Relaxed point defects in Y2Ti2O7 (Fd-3m)

Each is one defect in a periodic cell, named by the atoms that it adds and removes. Nearby atoms may have rearranged, and its site needn't be the most stable one. Unless it was free, the lattice is the bulk crystal's, which may come from another functional.

One interstitial O atom (O57Ti16Y16, charge -2), loosely relaxed in r2SCAN:
89
Lattice="0 10.0945 0 -10.0945 0 0 0 0 10.0945" pbc="T T T"
Ti -5.014 0.031 0.002
Ti -10.045 5.035 0.032
Ti -7.544 7.574 0.011
O -1.252 3.805 0.808
O -6.29 8.846 0.792
O -8.833 1.28 1.24
O -5.84 1.285 1.247
O -1.72 1.279 1.246
O -3.768 6.33 1.244
O -0.787 6.339 1.234
O -8.813 8.371 1.242
O -3.758 9.304 1.228
O -3.799 3.36 1.261
O -8.818 4.286 1.284
O -6.733 6.308 1.27
O -6.318 3.788 1.439
O -1.241 8.862 1.709
Ti -2.55 0.047 2.539
Y -10.079 2.55 2.538
Y -2.506 5.046 2.508
Ti -10.062 7.575 2.496
Y -5.035 7.593 2.525
Y -7.554 10.086 2.482
Ti -5.14 2.644 2.597
Ti -7.446 4.976 2.617
O -3.813 1.274 3.28
O -8.806 6.319 3.313
O -1.262 0.839 3.777
O -6.315 1.482 3.756
O -8.607 3.812 3.788
O -6.282 3.812 3.763
O -3.961 3.775 3.78
O -1.243 3.81 3.779
O -6.302 6.132 3.791
O -1.246 6.777 3.766
O -3.329 8.843 3.764
O -9.267 8.856 3.765
O -6.303 8.854 3.759
O -8.82 1.302 4.228
O -3.785 6.295 4.211
Ti -7.447 2.644 4.927
Ti -5.117 4.953 4.929
Ti -10.054 0.05 5.026
Y -5.058 0.016 5.016
Y -0.003 5.089 5.024
Y -7.585 7.615 5.003
Ti -2.522 7.556 5.017
Y -2.478 2.567 5.072
O -1.272 8.858 5.8
O -6.283 3.78 6.089
O -6.755 1.272 6.265
O -3.766 1.262 6.288
O -0.781 1.266 6.311
O -8.792 3.339 6.293
O -3.774 4.255 6.284
O -8.811 6.331 6.303
O -5.81 6.286 6.292
O -1.72 6.328 6.29
O -3.771 8.373 6.29
O -8.837 9.311 6.302
O -1.237 3.804 6.742
O -6.302 8.834 6.731
Ti -7.541 0.039 7.523
Ti -10.044 2.55 7.533
Ti -2.517 5.077 7.542
Ti -5.059 7.542 7.525
Y -2.527 10.015 7.479
Y -5.001 2.547 7.576
Y -7.547 5.036 7.555
Y -10.003 7.575 7.64
O -8.827 1.258 8.351
O -3.756 6.335 8.356
O -6.288 0.827 8.806
O -1.234 1.773 8.843
O -9.254 3.792 8.83
O -6.284 3.793 8.814
O -3.318 3.804 8.818
O -1.235 5.863 8.812
O -6.29 6.763 8.819
O -8.325 8.824 8.806
O -1.245 8.849 8.811
O -4.232 8.851 8.802
O -3.765 1.278 9.29
O -8.817 6.324 9.289
Y -7.526 2.498 10.048
Y -0.077 0.092 10.086
Ti -2.536 2.553 10.093
Y -5.049 5.063 10.079
Y -2.506 7.58 10.082

One interstitial O atom (O57Ti16Y16, charge -1, atomic moments summing to 0.9 μB), loosely relaxed in r2SCAN:
89
Lattice="0 10.0945 0 -10.0945 0 0 0 0 10.0945" pbc="T T T"
Ti -10.047 5.035 0.029
Ti -7.547 7.575 0.009
O -1.251 3.805 0.804
O -6.288 8.844 0.79
O -8.833 1.278 1.242
O -5.837 1.285 1.249
O -1.72 1.278 1.246
O -3.771 6.328 1.249
O -0.785 6.336 1.235
O -8.814 8.369 1.243
O -3.76 9.309 1.231
O -3.799 3.353 1.265
O -8.817 4.286 1.283
O -6.739 6.303 1.273
O -6.316 3.786 1.432
O -1.241 8.861 1.704
Ti -2.544 0.046 2.535
Y -10.086 2.549 2.533
Y -2.499 5.044 2.498
Ti -10.066 7.577 2.494
Y -5.032 7.603 2.521
Y -7.551 10.083 2.483
Ti -5.139 2.645 2.596
Ti -7.448 4.971 2.615
O -3.809 1.278 3.28
O -8.808 6.316 3.309
O -1.261 0.837 3.777
O -6.313 1.485 3.756
O -8.609 3.81 3.786
O -6.276 3.816 3.759
O -3.951 3.778 3.784
O -1.242 3.81 3.78
O -6.305 6.142 3.788
O -1.249 6.777 3.764
O -3.326 8.842 3.764
O -9.268 8.854 3.765
O -6.303 8.855 3.761
O -8.819 1.3 4.233
O -3.79 6.293 4.217
Ti -7.445 2.648 4.923
Ti -5.12 4.954 4.931
Ti -10.057 0.044 5.03
Y -5.059 0.011 5.019
Y -0.004 5.089 5.029
Y -7.583 7.619 5.01
Ti -2.519 7.56 5.022
Y -2.474 2.561 5.071
O -1.269 8.855 5.803
O -6.283 3.782 6.09
O -6.76 1.275 6.266
O -3.767 1.262 6.287
O -0.781 1.266 6.31
O -8.793 3.334 6.292
O -3.776 4.257 6.284
O -8.811 6.331 6.299
O -5.808 6.287 6.289
O -1.724 6.326 6.289
O -3.771 8.372 6.291
O -8.835 9.312 6.301
O -1.24 3.804 6.743
O -6.301 8.834 6.734
Ti -7.545 0.037 7.528
Ti -10.049 2.546 7.536
Ti -2.516 5.077 7.546
Ti -5.057 7.546 7.527
Y -2.521 10.026 7.484
Y -5 2.544 7.58
Y -7.555 5.041 7.556
Y -10.002 7.576 7.629
O -8.827 1.259 8.351
O -3.758 6.333 8.353
O -6.289 0.828 8.808
O -1.237 1.771 8.841
O -9.256 3.792 8.83
O -6.287 3.794 8.811
O -3.316 3.805 8.818
O -1.235 5.871 8.812
O -6.289 6.763 8.821
O -8.326 8.825 8.808
O -1.244 8.845 8.811
O -4.224 8.851 8.802
O -3.766 1.278 9.292
O -8.817 6.323 9.292
Y -7.533 2.502 10.049
Ti -5.015 0.029 10.093
Y -0.07 0.089 10.081
Ti -2.534 2.549 10.091
Y -5.042 5.064 10.075
Y -2.51 7.577 10.087
